Relaxed structures: Aea2 Si2CN4(100) on P42/mnm MnF2(110)

2 cells of Si2CN4(100) on 3 of MnF2(110), with [01-1] along [1-11]; the film is strained by +2.9% and −2.7% in the plane and −0.7% along its normal. The learned potential PET-MAD placed the film on the substrate, for up to three pairs of terminations. DFT then relaxed up to 6 Å on each side of the interface, with the rest of the substrate held and the rest of the film rigid, and the same atoms of each slab alone.

The strained slab of Aea2 Si2CN4(100) alone (14 C, 56 N and 28 Si atoms), relaxed in r2SCAN+rVV10:
98
Lattice="3.2897 6.8383 0 -6.5793 6.8383 0 0 0 30.72" pbc="T T F"
N 1.789 4.944 6.571
N -1.501 8.364 6.571
Si -0.178 7.627 7.123
N 1.349 8.281 7.148
Si -3.468 11.046 7.123
N -1.941 11.7 7.148
C -1.258 2.461 7.199
C -4.548 5.88 7.199
N -0.54 3.413 7.254
N -3.83 6.832 7.254
Si 0.551 4.697 7.657
Si -2.738 8.116 7.657
N -0.365 6.132 7.931
N -3.655 9.551 7.931
N 1.159 4.319 9.273
N -2.131 7.738 9.273
Si -1.249 6.276 9.434
Si -4.538 9.695 9.434
N -2.249 4.927 9.721
N -5.538 8.346 9.722
C 0.251 0.609 9.898
C -3.039 4.028 9.898
N 2.787 6.512 10.064
N -0.503 9.932 10.064
Si 1.416 5.554 10.448
Si -1.874 8.973 10.448
N -0.015 6.481 10.631
N -3.305 9.901 10.631
N 1.638 4.782 11.979
N -1.651 8.201 11.979
Si -0.222 7.272 12.152
Si -3.512 10.691 12.152
N 1.187 8.184 12.519
N -2.103 11.603 12.519
C -1.423 2.345 12.639
C -4.713 5.764 12.639
N -0.686 3.288 12.785
N -3.976 6.707 12.785
Si 0.383 4.572 13.144
Si -2.907 7.991 13.144
N -0.491 6.03 13.326
N -3.781 9.45 13.326
N 1.159 4.328 14.668
N -2.131 7.747 14.668
Si -1.258 6.286 14.854
Si -4.547 9.706 14.854
N -2.333 5.005 15.21
N -5.622 8.424 15.21
C 0.222 0.634 15.361
C -3.067 4.053 15.361
N 2.826 6.475 15.48
N -0.464 9.895 15.48
Si 1.419 5.559 15.854
Si -1.87 8.978 15.854
N -0.008 6.492 16.03
N -3.298 9.911 16.03
N 1.638 4.782 17.387
N -1.651 8.201 17.387
Si -0.222 7.272 17.56
Si -3.512 10.691 17.56
N 1.187 8.184 17.926
N -2.103 11.603 17.926
C -1.423 2.345 18.046
C -4.713 5.764 18.046
N -0.686 3.288 18.192
N -3.976 6.707 18.192
Si 0.383 4.572 18.551
Si -2.907 7.991 18.551
N -0.491 6.03 18.734
N -3.781 9.45 18.734
N 1.151 4.317 20.078
N -2.139 7.736 20.078
Si -1.258 6.277 20.258
Si -4.548 9.696 20.258
N -2.27 4.944 20.636
N -5.56 8.363 20.636
C 0.231 0.623 20.785
C -3.058 4.042 20.785
N 2.78 6.517 20.943
N -0.51 9.937 20.943
Si 1.408 5.559 21.262
Si -1.882 8.978 21.262
N -0.02 6.494 21.436
N -3.31 9.913 21.436
N 1.54 4.69 22.774
N -1.75 8.11 22.774
Si -0.365 7.125 23.052
Si -3.655 10.544 23.052
N 0.95 8.181 23.441
N -2.34 11.6 23.441
C -1.532 2.216 23.505
C -4.821 5.635 23.505
N -0.631 3.04 23.566
Si 0.042 4.558 23.576
N -3.921 6.459 23.566
Si -3.248 7.977 23.576
N -0.668 5.893 24.134
N -3.957 9.312 24.134
